Relaxed structures from a DFT study of Zr on Mo's site beside a vacancy of Te in free-standing monolayer 2H-MoTe2

They can include metastable forms and reference structures, such as a clean host or a free molecule. Learned potentials proposed many of the starting structures, and made any amorphous part.

A slab (Mo35Te71Zr, charge +2), relaxed in r2SCAN+rVV10:
107
Lattice="21.2375 0 0 -10.6187 18.3922 0 0 0 20" pbc="T T F"
Te -8.76 17.348 8.043
Te 14.032 1.955 8.116
Te 1.797 5.165 8.114
Te -3.508 8.33 8.116
Te 8.727 17.31 8.115
Te 17.579 1.856 8.196
Te 10.59 2.045 8.205
Te 3.523 2.076 8.161
Te 7.07 2.071 8.206
Te 5.342 5.119 8.194
Te 8.885 5.124 8.203
Te 12.46 5.09 8.212
Te -1.667 5.291 8.173
Te 14.223 8.133 8.212
Te 3.571 8.173 8.232
Te 7.117 8.18 8.199
Te 10.669 8.156 8.2
Te 0.023 8.265 8.185
Te 5.321 11.225 8.183
Te 8.874 11.219 8.207
Te 12.41 11.212 8.2
Te -5.305 11.263 8.201
Te -1.758 11.307 8.2
Te 1.782 11.256 8.198
Te -7.087 14.298 8.211
Te -3.56 14.332 8.198
Te -0.027 14.316 8.19
Te 3.512 14.267 8.2
Te 7.071 14.263 8.223
Te 10.633 14.293 8.203
Te 1.698 17.331 8.201
Te 5.177 17.288 8.172
Te -5.32 17.405 8.217
Te -1.801 17.379 8.193
Te 16.128 5.005 8.303
Mo 7.071 0.024 10
Mo 3.517 0.078 10
Te -0.461 2.481 9.999
Mo 15.72 2.793 10
Mo 12.391 3.033 10
Mo 5.28 3.1 10
Mo 8.843 3.085 10
Mo 1.978 3.261 10.001
Mo 18.188 3.808 10
Mo 3.547 6.079 10
Mo 7.098 6.139 10
Mo 10.675 6.119 10
Mo 14.256 6.083 10
Mo 0.184 6.247 10
Mo -3.373 6.451 10
Mo -5.26 9.212 10
Mo 1.776 9.223 10
Mo 5.351 9.209 10
Mo 8.898 9.173 10
Mo 12.439 9.167 10
Mo -1.769 9.267 10
Mo -7.074 12.249 10
Mo 3.558 12.235 10
Mo 7.075 12.214 10
Mo -3.542 12.296 10
Mo 0.013 12.294 10
Mo 10.646 12.251 10
Mo -5.33 15.349 10
Mo -1.79 15.342 10
Mo 1.736 15.296 10
Mo 5.262 15.297 10
Mo 8.872 15.294 10
Mo 12.376 15.343 10
Zr 10.687 18.081 10
Mo 6.946 18.185 10
Mo -0.045 18.388 10
Mo 3.456 18.362 10
Te 16.128 5.005 11.697
Te 17.579 1.856 11.805
Te 10.59 2.044 11.795
Te 3.523 2.076 11.84
Te 7.07 2.071 11.794
Te 5.343 5.119 11.806
Te 8.885 5.124 11.796
Te 12.46 5.09 11.788
Te -1.667 5.29 11.828
Te 14.223 8.133 11.788
Te 3.571 8.173 11.768
Te 7.117 8.18 11.801
Te 10.669 8.156 11.8
Te 0.023 8.265 11.815
Te 5.321 11.225 11.817
Te 8.874 11.219 11.793
Te 12.41 11.212 11.8
Te -5.304 11.263 11.8
Te -1.758 11.307 11.801
Te 1.782 11.256 11.802
Te -7.087 14.298 11.79
Te -3.56 14.332 11.802
Te -0.027 14.316 11.81
Te 3.512 14.267 11.8
Te 7.071 14.263 11.777
Te 10.633 14.293 11.797
Te 1.698 17.331 11.799
Te 5.177 17.288 11.828
Te -5.32 17.405 11.783
Te -1.801 17.379 11.807
Te 14.032 1.955 11.884
Te 1.797 5.165 11.886
Te -3.508 8.33 11.885
Te 8.728 17.31 11.885
Te -8.76 17.349 11.957

A slab (Mo35Te71Zr), relaxed in r2SCAN+rVV10:
107
Lattice="21.2375 0 0 -10.6187 18.3922 0 0 0 20" pbc="T T F"
Te -8.754 17.32 8.034
Te 14.022 1.954 8.121
Te -3.513 8.33 8.12
Te 17.563 1.867 8.19
Te 10.583 2.036 8.224
Te 3.503 2.075 8.197
Te 7.078 2.052 8.188
Te 5.337 5.11 8.236
Te 8.879 5.113 8.202
Te 12.448 5.088 8.212
Te 1.809 5.159 8.16
Te -1.677 5.286 8.191
Te 14.214 8.137 8.214
Te 3.566 8.196 8.21
Te 7.108 8.173 8.203
Te 10.656 8.156 8.22
Te 0.03 8.268 8.205
Te 5.318 11.226 8.205
Te 8.867 11.223 8.206
Te 12.407 11.215 8.204
Te -5.301 11.265 8.217
Te -1.753 11.304 8.201
Te 1.784 11.268 8.194
Te -7.067 14.289 8.201
Te -3.549 14.329 8.196
Te -0.019 14.315 8.205
Te 3.52 14.276 8.199
Te 7.071 14.263 8.214
Te 10.644 14.294 8.229
Te 1.708 17.328 8.198
Te 5.197 17.295 8.191
Te 8.765 17.31 8.151
Te -5.323 17.405 8.246
Te -1.793 17.37 8.193
Te 16.103 5.013 8.311
Mo 7.105 0.032 10.003
Mo 3.477 0.056 10.001
Te -0.598 2.45 10.001
Mo 15.705 2.793 10.004
Mo 5.321 3.03 10.002
Mo 12.388 3.037 10.004
Mo 8.821 3.079 10.003
Mo 1.865 3.206 10.001
Mo 18.161 3.817 10.003
Mo 7.128 6.143 10.003
Mo 10.666 6.099 10.003
Mo 14.23 6.091 10.004
Mo 0.148 6.243 10.002
Mo 3.547 6.156 10.002
Mo -3.397 6.456 10.004
Mo -5.268 9.207 10.004
Mo 5.339 9.192 10.003
Mo 8.874 9.186 10.003
Mo 12.442 9.173 10.003
Mo -1.779 9.275 10.003
Mo 1.799 9.256 10.003
Mo 7.084 12.226 10.003
Mo 10.64 12.232 10.002
Mo -7.079 12.258 10.003
Mo -3.524 12.301 10.003
Mo 0.019 12.286 10.003
Mo 3.544 12.254 10.003
Mo -8.807 15.325 10.001
Mo -5.314 15.318 10.002
Mo -1.79 15.341 10.003
Mo 1.753 15.303 10.003
Mo 5.271 15.285 10.003
Mo 8.842 15.283 10.002
Zr -10.478 18.19 9.998
Mo 6.969 18.217 10.003
Mo -0.034 18.363 10.003
Mo 3.449 18.363 10.003
Te 16.102 5.013 11.697
Te 17.565 1.866 11.817
Te 10.582 2.036 11.783
Te 3.502 2.075 11.805
Te 7.077 2.052 11.817
Te 5.336 5.109 11.768
Te 8.879 5.113 11.804
Te 12.448 5.088 11.795
Te 1.81 5.158 11.843
Te -1.676 5.286 11.815
Te 14.214 8.137 11.793
Te 3.566 8.195 11.795
Te 7.107 8.173 11.803
Te 10.656 8.156 11.786
Te 0.031 8.268 11.8
Te 5.319 11.226 11.801
Te 8.868 11.224 11.8
Te 12.407 11.216 11.802
Te -5.302 11.266 11.79
Te -1.753 11.304 11.805
Te 1.785 11.268 11.812
Te -7.068 14.291 11.803
Te -3.549 14.329 11.81
Te -0.019 14.315 11.802
Te 3.52 14.276 11.807
Te 7.072 14.263 11.791
Te 10.644 14.295 11.775
Te 1.708 17.328 11.808
Te 5.198 17.294 11.815
Te -5.325 17.406 11.758
Te -1.794 17.37 11.813
Te 14.021 1.953 11.886
Te -3.513 8.331 11.887
Te 8.768 17.311 11.85
Te -8.756 17.321 11.966

A slab (Mo35Te71Zr, net moment 2 μB), relaxed in r2SCAN+rVV10:
107
Lattice="21.2375 0 0 -10.6187 18.3922 0 0 0 20" pbc="T T F"
Te 0.001 2.168 8.017
Te -1.802 5.141 8.225
Te 1.791 5.182 8.167
Te 3.528 2.045 8.281
Te 17.709 2.069 8.285
Te 5.311 5.111 8.333
Te 15.92 5.114 8.348
Te -3.555 8.191 8.327
Te -0.007 8.213 8.304
Te 3.551 8.191 8.333
Te -1.773 11.261 8.341
Te 1.773 11.263 8.335
Te -7.056 14.28 8.342
Te 7.064 14.288 8.342
Te -8.808 17.343 8.337
Te 8.829 17.344 8.311
Te -5.267 17.355 8.32
Te 7.076 2.05 8.357
Te 10.621 2.055 8.378
Te 14.16 2.056 8.363
Te 8.848 5.11 8.38
Te 12.385 5.112 8.377
Te 7.085 8.174 8.362
Te 10.619 8.173 8.387
Te 14.152 8.174 8.37
Te -5.311 11.237 8.369
Te 5.313 11.243 8.369
Te 8.851 11.237 8.38
Te 12.388 11.238 8.382
Te -3.536 14.31 8.367
Te 0.003 14.319 8.357
Te 3.541 14.318 8.364
Te 10.617 14.313 8.394
Te -1.758 17.381 8.361
Te 1.766 17.383 8.357
Te 5.3 17.382 8.353
Mo 1.664 3.182 9.919
Mo -1.66 3.099 9.959
Mo 0.01 6.098 10.024
Mo 7.073 -0.001 10.147
Mo 17.706 0.043 10.106
Zr -0.029 0.275 10.128
Mo 5.261 3.07 10.114
Mo 15.968 3.069 10.127
Mo -3.516 6.137 10.106
Mo 3.497 6.108 10.094
Mo -1.78 9.203 10.117
Mo 1.769 9.208 10.113
Mo 0.003 12.265 10.142
Mo -7.015 18.385 10.101
Mo 10.623 0.007 10.164
Mo 14.15 0.008 10.151
Mo 8.835 3.062 10.167
Mo 12.398 3.072 10.171
Mo 7.057 6.133 10.156
Mo 10.618 6.129 10.177
Mo 14.163 6.132 10.162
Mo -5.303 9.187 10.155
Mo 5.311 9.187 10.151
Mo 8.839 9.192 10.175
Mo 12.395 9.197 10.177
Mo -7.073 12.267 10.169
Mo -3.535 12.262 10.154
Mo 3.531 12.266 10.151
Mo 7.079 12.27 10.167
Mo 10.618 12.256 10.177
Mo -8.781 15.281 10.162
Mo -5.32 15.338 10.153
Mo -1.764 15.338 10.155
Mo 1.769 15.343 10.155
Mo 5.326 15.33 10.153
Mo 8.788 15.299 10.163
Te 3.329 2.073 11.815
Te -1.691 5.036 11.844
Te 7.019 2.052 11.934
Te 14.207 2.055 11.943
Te 17.882 2.088 11.854
Te 1.686 5.045 11.864
Te 5.251 5.098 11.918
Te 15.972 5.105 11.924
Te -0.003 8.126 11.864
Te 3.51 8.142 11.908
Te -3.513 8.151 11.928
Te -1.76 11.228 11.934
Te 1.763 11.228 11.935
Te 5.296 11.232 11.946
Te -3.537 14.311 11.943
Te 0.003 14.305 11.944
Te 3.542 14.316 11.943
Te 10.617 14.328 11.941
Te -8.799 17.39 11.94
Te -5.304 17.388 11.949
Te 5.334 17.409 11.922
Te 10.618 2.05 11.961
Te 8.827 5.107 11.958
Te 12.4 5.109 11.968
Te 7.06 8.165 11.963
Te 10.617 8.173 11.969
Te 14.174 8.168 11.963
Te -5.295 11.229 11.952
Te 8.841 11.239 11.968
Te 12.396 11.242 11.97
Te -7.049 14.294 11.983
Te 7.054 14.299 11.98
Te -1.773 17.381 11.951
Te 1.777 17.381 11.958
Te 8.814 17.392 11.964

A slab (Mo35Te71Zr), relaxed in r2SCAN+rVV10:
107
Lattice="21.2375 0 0 -10.6187 18.3922 0 0 0 20" pbc="T T F"
Te 0 2.117 7.979
Te 3.522 2.078 8.327
Te 17.716 2.078 8.325
Te -1.79 5.115 8.271
Te 1.791 5.115 8.273
Te 0.001 8.2 8.335
Te 7.078 2.054 8.394
Te 10.618 2.055 8.418
Te 14.159 2.055 8.391
Te 5.32 5.116 8.377
Te 8.852 5.112 8.409
Te 12.384 5.113 8.408
Te 15.917 5.116 8.375
Te -3.548 8.181 8.363
Te 3.549 8.18 8.364
Te 7.085 8.174 8.4
Te 10.619 8.177 8.426
Te 14.152 8.175 8.398
Te -5.311 11.238 8.408
Te 5.312 11.238 8.408
Te 8.855 11.247 8.41
Te 12.383 11.247 8.41
Te -1.771 11.252 8.37
Te 1.772 11.252 8.371
Te -7.052 14.282 8.361
Te -3.534 14.312 8.394
Te 0.001 14.316 8.394
Te 3.535 14.312 8.392
Te 7.054 14.283 8.363
Te 10.62 14.343 8.431
Te -8.806 17.35 8.362
Te -5.284 17.378 8.382
Te -1.758 17.38 8.383
Te 1.758 17.379 8.383
Te 5.285 17.379 8.382
Te 8.809 17.351 8.361
Mo -1.609 3.053 9.993
Mo 1.606 3.05 9.993
Mo 3.555 0.049 10.135
Mo 17.686 0.05 10.134
Mo -3.521 6.121 10.136
Mo -0.001 6.101 10.065
Mo 3.522 6.121 10.138
Mo 7.102 0.004 10.182
Mo 14.136 0.006 10.181
Zr 0.002 0.34 10.15
Mo 5.275 3.078 10.161
Mo 8.833 3.074 10.203
Mo 12.405 3.074 10.202
Mo 15.961 3.076 10.159
Mo 7.076 6.134 10.195
Mo 10.618 6.128 10.211
Mo 14.161 6.134 10.193
Mo -1.771 9.197 10.15
Mo 1.772 9.196 10.151
Mo 5.305 9.18 10.187
Mo 8.836 9.208 10.208
Mo 12.402 9.207 10.208
Mo 15.932 9.18 10.186
Mo -7.087 12.279 10.198
Mo -3.525 12.264 10.184
Mo 0 12.257 10.174
Mo 3.526 12.266 10.184
Mo 7.089 12.279 10.198
Mo 10.619 12.274 10.209
Mo -8.753 15.301 10.196
Mo -5.324 15.319 10.181
Mo -1.77 15.344 10.186
Mo 1.773 15.343 10.186
Mo 5.323 15.319 10.181
Mo 8.757 15.303 10.196
Mo 0 18.387 10.196
Te 3.356 2.092 11.88
Te 17.881 2.093 11.879
Te -1.685 5.011 11.876
Te 1.683 5.009 11.876
Te 0 8.119 11.906
Te 5.32 17.403 11.948
Te 10.619 2.049 11.986
Te 7.032 2.052 11.977
Te 14.205 2.053 11.976
Te 5.268 5.106 11.963
Te 8.836 5.11 12.002
Te 12.402 5.11 12.001
Te 15.969 5.106 11.96
Te -3.509 8.141 11.954
Te 3.508 8.142 11.956
Te 7.064 8.17 11.997
Te 10.619 8.179 11.996
Te 14.174 8.169 11.997
Te -5.296 11.231 11.972
Te -1.76 11.221 11.969
Te 1.761 11.222 11.968
Te 5.297 11.232 11.973
Te 8.846 11.252 12.003
Te 12.392 11.251 12.002
Te -7.04 14.294 12.021
Te -3.537 14.312 11.975
Te 0.001 14.303 11.97
Te 3.538 14.313 11.977
Te 7.042 14.296 12.02
Te 10.62 14.359 11.962
Te -8.809 17.402 11.963
Te -5.318 17.401 11.95
Te -1.77 17.377 11.994
Te 1.772 17.377 11.992
Te 8.812 17.404 11.963

A slab (Mo35Te71Zr, net moment 4 μB), relaxed in r2SCAN+rVV10:
107
Lattice="21.2375 0 0 -10.6187 18.3922 0 0 0 20" pbc="T T F"
Te 14.047 1.952 8.119
Te 1.783 5.244 8.097
Te -3.517 8.335 8.115
Te -8.775 17.342 8.124
Te 8.706 17.259 8.074
Te 17.622 1.872 8.2
Te 3.534 2.049 8.164
Te 10.6 2.037 8.217
Te 7.086 2.052 8.189
Te 5.313 5.114 8.241
Te 8.879 5.113 8.204
Te 12.461 5.086 8.211
Te -1.664 5.309 8.174
Te 14.218 8.134 8.211
Te 3.571 8.221 8.198
Te 7.108 8.173 8.2
Te 10.661 8.153 8.216
Te 0.018 8.308 8.191
Te 5.315 11.23 8.198
Te 8.866 11.218 8.204
Te 12.405 11.217 8.204
Te -5.309 11.266 8.209
Te -1.763 11.316 8.195
Te 1.779 11.275 8.195
Te 7.045 14.244 8.202
Te -7.073 14.291 8.195
Te -3.551 14.328 8.197
Te -0.022 14.319 8.199
Te 3.51 14.275 8.195
Te 10.618 14.298 8.232
Te 1.71 17.33 8.195
Te 5.19 17.289 8.176
Te -5.296 17.382 8.221
Te -1.788 17.373 8.192
Te 16.125 5.002 8.31
Mo 3.552 0.023 10.001
Mo 7.097 0.023 10.001
Te -0.435 2.438 9.989
Mo 15.738 2.785 9.999
Mo 5.321 3.027 10
Mo 12.405 3.033 10
Mo 8.837 3.072 10
Mo 2.07 3.391 9.997
Mo 18.202 3.824 9.997
Mo 7.115 6.143 10
Mo 10.672 6.1 10
Mo 14.247 6.089 9.999
Mo 3.515 6.197 10
Mo 0.132 6.304 9.998
Mo -3.386 6.462 9.999
Mo -5.269 9.212 10
Mo 5.338 9.203 10
Mo 8.876 9.18 10.001
Mo 12.444 9.171 10
Mo -1.782 9.29 10
Mo 1.801 9.254 10
Mo 7.075 12.218 10.001
Mo 10.633 12.23 10.001
Mo -7.076 12.261 10.001
Mo -3.536 12.299 10.001
Mo 0.008 12.292 10.001
Mo 3.541 12.254 10.001
Mo -8.812 15.307 10.001
Mo -5.316 15.325 10.001
Mo -1.788 15.341 10.001
Mo 1.746 15.304 10.001
Mo 5.263 15.272 10
Mo 8.789 15.266 10
Zr 10.514 18.119 10
Mo 6.941 18.195 9.999
Mo -0.03 18.368 10
Mo 3.449 18.36 10
Te 16.126 5.001 11.687
Te 17.625 1.873 11.794
Te 10.6 2.037 11.783
Te 3.533 2.05 11.834
Te 7.086 2.053 11.812
Te 5.313 5.114 11.759
Te 8.879 5.113 11.797
Te 12.461 5.085 11.788
Te -1.664 5.306 11.821
Te 14.218 8.134 11.789
Te 3.57 8.22 11.802
Te 7.108 8.173 11.801
Te 10.661 8.153 11.784
Te 0.017 8.306 11.808
Te 5.314 11.23 11.803
Te 8.866 11.218 11.798
Te 12.405 11.217 11.797
Te -5.309 11.265 11.792
Te -1.763 11.315 11.806
Te 1.779 11.275 11.806
Te 7.045 14.244 11.799
Te -7.074 14.291 11.807
Te -3.551 14.328 11.805
Te -0.021 14.319 11.802
Te 3.511 14.275 11.806
Te 10.617 14.298 11.769
Te 1.71 17.331 11.805
Te 5.191 17.29 11.823
Te -5.296 17.383 11.781
Te -1.788 17.373 11.809
Te 14.049 1.952 11.88
Te 1.781 5.242 11.9
Te -3.516 8.333 11.884
Te -8.776 17.341 11.878
Te 8.705 17.26 11.926

A slab (Mo35Te71Zr, net moment 2 μB), relaxed in r2SCAN+rVV10:
107
Lattice="21.2375 0 0 -10.6187 18.3922 0 0 0 20" pbc="T T F"
Te 0.005 2.147 8.123
Te -1.801 5.183 8.092
Te 1.812 5.154 8.136
Te -8.776 17.305 8.113
Te 17.69 2.041 8.2
Te 3.556 2.059 8.198
Te -3.552 8.192 8.246
Te 0.005 8.187 8.244
Te 3.557 8.192 8.238
Te -1.771 11.25 8.25
Te 8.777 17.317 8.156
Te 5.266 17.356 8.231
Te 7.088 2.055 8.256
Te 10.618 2.051 8.279
Te 14.154 2.052 8.256
Te 5.315 5.117 8.265
Te 8.853 5.116 8.278
Te 12.39 5.114 8.28
Te 15.93 5.117 8.254
Te 7.088 8.18 8.272
Te 10.621 8.174 8.281
Te 14.154 8.18 8.269
Te -5.305 11.239 8.268
Te 1.772 11.249 8.252
Te 5.306 11.234 8.264
Te 8.851 11.236 8.276
Te 12.39 11.235 8.276
Te -7.07 14.286 8.268
Te -3.535 14.306 8.261
Te -0.002 14.308 8.264
Te 3.533 14.3 8.261
Te 7.07 14.282 8.266
Te 10.625 14.302 8.262
Te -5.289 17.375 8.257
Te -1.764 17.374 8.262
Te 1.76 17.373 8.264
Mo -1.747 3.225 9.877
Mo 1.756 3.157 9.9
Mo 3.522 0.022 10.003
Mo 14.157 0.006 10.049
Mo 5.294 3.058 10.038
Mo 15.954 3.065 10.029
Mo -3.491 6.125 10.022
Mo -0.006 6.055 9.963
Mo 3.506 6.146 10.029
Mo -1.779 9.199 10.034
Mo 1.79 9.197 10.035
Mo -8.844 15.328 10.044
Mo 8.849 15.315 10.043
Zr -10.561 18.378 9.971
Mo 7.045 18.368 10.003
Mo 7.093 0.015 10.052
Mo 10.617 0.001 10.065
Mo 8.84 3.073 10.069
Mo 12.4 3.066 10.068
Mo 7.079 6.14 10.065
Mo 10.621 6.133 10.076
Mo 14.173 6.139 10.062
Mo -5.307 9.192 10.061
Mo 5.305 9.19 10.061
Mo 8.852 9.197 10.074
Mo 12.391 9.194 10.074
Mo -7.069 12.248 10.066
Mo 7.067 12.245 10.064
Mo -3.531 12.262 10.059
Mo -0.001 12.255 10.052
Mo 3.536 12.258 10.058
Mo 10.622 12.265 10.067
Mo -5.303 15.328 10.053
Mo -1.771 15.33 10.059
Mo 1.769 15.326 10.058
Mo 5.298 15.335 10.05
Te 17.842 2.055 11.74
Te 3.417 2.066 11.769
Te 14.197 2.05 11.844
Te -1.715 5.071 11.82
Te 1.727 5.063 11.796
Te 5.28 5.107 11.826
Te 15.971 5.103 11.825
Te 0.004 8.119 11.778
Te -3.522 8.157 11.834
Te 3.527 8.165 11.846
Te -1.764 11.227 11.847
Te 1.765 11.228 11.845
Te -7.079 14.308 11.843
Te -0.001 14.301 11.849
Te 7.077 14.304 11.841
Te 10.625 14.327 11.843
Te -5.329 17.402 11.818
Te 5.306 17.384 11.84
Te 10.62 2.047 11.858
Te 7.052 2.051 11.853
Te 8.842 5.112 11.866
Te 12.404 5.11 11.861
Te 7.073 8.177 11.864
Te 10.621 8.176 11.871
Te 14.169 8.174 11.865
Te -5.297 11.236 11.858
Te 5.299 11.233 11.86
Te 8.849 11.246 11.863
Te 12.392 11.243 11.864
Te -3.541 14.31 11.854
Te 3.54 14.305 11.851
Te -8.798 17.374 11.908
Te -1.775 17.374 11.856
Te 1.774 17.374 11.851
Te 8.802 17.374 11.859

A slab (Mo35Te71Zr, charge +1, net moment 1 μB), relaxed in r2SCAN+rVV10:
107
Lattice="21.2375 0 0 -10.6187 18.3922 0 0 0 20" pbc="T T F"
Te -8.757 17.332 8.034
Te 14.026 1.952 8.121
Te -3.517 8.333 8.12
Te 8.75 17.318 8.14
Te 17.567 1.863 8.2
Te 10.588 2.037 8.216
Te 3.527 2.066 8.171
Te 7.08 2.058 8.195
Te 5.342 5.113 8.215
Te 8.883 5.116 8.199
Te 12.453 5.087 8.214
Te 1.8 5.15 8.164
Te -1.686 5.299 8.183
Te 14.216 8.135 8.214
Te 3.569 8.186 8.211
Te 7.111 8.175 8.203
Te 10.66 8.155 8.21
Te 0.024 8.268 8.191
Te 5.322 11.225 8.192
Te 8.869 11.221 8.203
Te 12.405 11.214 8.203
Te -5.307 11.266 8.208
Te -1.757 11.302 8.201
Te 1.786 11.258 8.2
Te -7.078 14.295 8.204
Te -3.553 14.328 8.197
Te -0.02 14.311 8.197
Te 3.52 14.271 8.2
Te 7.076 14.267 8.223
Te 10.64 14.293 8.212
Te 1.706 17.326 8.201
Te 5.188 17.293 8.181
Te -5.318 17.402 8.23
Te -1.794 17.37 8.191
Te 16.111 5.006 8.309
Mo 7.094 0.024 10
Mo 3.499 0.061 10
Te -0.544 2.46 10.012
Mo 15.706 2.793 10.007
Mo 12.39 3.033 10.003
Mo 5.308 3.057 9.999
Mo 8.833 3.082 10.001
Mo 1.923 3.18 10.001
Mo 18.169 3.816 10.008
Mo 3.56 6.135 10
Mo 7.118 6.136 10
Mo 10.668 6.107 10.001
Mo 14.241 6.086 10.004
Mo 0.138 6.257 10.004
Mo -3.399 6.458 10.006
Mo -5.269 9.214 10.003
Mo 1.791 9.229 10.001
Mo 5.338 9.201 10
Mo 8.885 9.182 10
Mo 12.438 9.17 10.001
Mo -1.773 9.267 10.003
Mo 3.557 12.243 10.001
Mo 7.08 12.218 10.001
Mo 10.638 12.243 10.001
Mo -3.535 12.297 10.001
Mo 0.015 12.286 10.001
Mo 14.158 12.257 10.001
Mo -8.837 15.331 10
Mo -5.322 15.332 10
Mo -1.787 15.339 10.001
Mo 1.747 15.295 10.002
Mo 5.267 15.295 10.003
Mo 8.868 15.292 10.002
Zr 10.74 18.145 10
Mo 6.955 18.198 10.006
Mo -0.039 18.371 10.002
Mo 3.454 18.36 10.004
Te 16.109 5.008 11.703
Te 17.565 1.862 11.816
Te 10.585 2.037 11.788
Te 3.529 2.066 11.828
Te 7.079 2.058 11.805
Te 1.803 5.15 11.839
Te 5.342 5.112 11.784
Te 8.882 5.117 11.802
Te 12.451 5.088 11.792
Te -1.684 5.303 11.83
Te 14.214 8.137 11.791
Te 3.57 8.185 11.79
Te 7.11 8.174 11.797
Te 10.659 8.156 11.792
Te 0.026 8.269 11.814
Te 5.322 11.224 11.81
Te 8.87 11.221 11.798
Te 12.405 11.215 11.799
Te -5.307 11.268 11.795
Te -1.757 11.304 11.803
Te 1.786 11.258 11.803
Te -7.078 14.296 11.797
Te -3.554 14.329 11.804
Te -0.021 14.311 11.806
Te 3.519 14.269 11.804
Te 7.077 14.265 11.781
Te 10.641 14.293 11.789
Te 1.703 17.325 11.804
Te 5.187 17.29 11.828
Te -5.319 17.402 11.769
Te -1.796 17.37 11.811
Te 14.022 1.951 11.889
Te -3.517 8.336 11.888
Te 8.754 17.316 11.865
Te -8.756 17.332 11.966

A slab (Mo35Te71Zr, net moment 2 μB), relaxed in HSE06:
107
Lattice="21.0747 0 0 -10.5374 18.2512 0 0 0 20" pbc="T T F"
Te -0.003 2.156 8.039
Te 1.779 5.155 8.143
Te -1.79 5.112 8.209
Te 3.524 2.016 8.259
Te 7.029 2.028 8.339
Te 14.047 2.035 8.341
Te 17.556 2.042 8.256
Te 5.272 5.076 8.309
Te 15.797 5.074 8.331
Te -3.529 8.131 8.311
Te 3.524 8.13 8.317
Te 7.031 8.111 8.342
Te -0.009 8.15 8.293
Te -1.76 11.172 8.326
Te 1.757 11.174 8.32
Te -6.997 14.166 8.317
Te 0.002 14.204 8.342
Te 3.511 14.203 8.347
Te 7.002 14.17 8.316
Te -8.73 17.204 8.323
Te -5.221 17.213 8.302
Te -1.741 17.241 8.34
Te 1.749 17.244 8.336
Te 5.254 17.241 8.337
Te 8.747 17.198 8.289
Te 10.542 2.035 8.355
Te 8.783 5.069 8.356
Te 12.289 5.071 8.354
Te 10.538 8.111 8.367
Te 14.043 8.11 8.35
Te -5.27 11.149 8.354
Te 8.781 11.149 8.36
Te 5.269 11.154 8.352
Te 12.295 11.15 8.362
Te -3.508 14.196 8.352
Te 10.534 14.201 8.386
Mo -1.695 3.081 9.936
Mo 1.697 3.176 9.894
Mo 0.012 6.054 10.008
Mo 10.541 0.003 10.137
Mo 14.035 0.003 10.124
Mo 17.559 0.042 10.083
Zr -0.049 0.232 10.108
Mo 8.773 3.038 10.138
Mo 12.302 3.047 10.141
Mo 15.842 3.039 10.099
Mo 5.23 3.055 10.085
Mo -3.491 6.095 10.082
Mo 3.476 6.063 10.068
Mo 7.006 6.084 10.127
Mo 10.536 6.08 10.148
Mo 14.05 6.084 10.134
Mo -1.77 9.133 10.097
Mo 1.755 9.136 10.092
Mo 5.272 9.114 10.126
Mo 8.771 9.121 10.147
Mo 12.302 9.126 10.15
Mo 15.809 9.114 10.131
Mo -7.019 12.174 10.145
Mo -3.507 12.165 10.131
Mo 0.002 12.168 10.12
Mo 3.502 12.168 10.128
Mo 7.023 12.175 10.141
Mo -8.695 15.154 10.139
Mo -5.28 15.215 10.13
Mo -1.75 15.218 10.131
Mo 1.754 15.222 10.131
Mo 5.285 15.202 10.129
Mo 8.698 15.171 10.138
Mo -6.942 18.24 10.083
Mo -3.512 18.239 10.121
Mo 10.537 12.151 10.151
Te 3.338 2.054 11.789
Te 17.721 2.066 11.832
Te -1.688 5.004 11.814
Te 1.682 5.012 11.84
Te -0.004 8.066 11.837
Te 6.974 2.034 11.895
Te 10.538 2.032 11.925
Te 14.093 2.036 11.907
Te 5.217 5.062 11.885
Te 8.762 5.066 11.922
Te 12.303 5.068 11.931
Te 15.845 5.064 11.887
Te -3.49 8.089 11.899
Te 3.485 8.079 11.877
Te 7.009 8.099 11.928
Te 10.536 8.109 11.932
Te 14.063 8.101 11.93
Te -5.256 11.14 11.92
Te -1.748 11.14 11.907
Te 1.749 11.139 11.907
Te 5.254 11.142 11.914
Te 8.772 11.149 11.936
Te 12.301 11.152 11.938
Te -3.508 14.198 11.912
Te 0.003 14.193 11.914
Te 3.512 14.202 11.912
Te 10.532 14.213 11.9
Te -8.72 17.248 11.91
Te -5.252 17.245 11.923
Te -1.754 17.245 11.92
Te 1.76 17.245 11.925
Te 8.723 17.242 11.943
Te 5.284 17.269 11.888
Te -6.99 14.179 11.961
Te 6.991 14.18 11.956
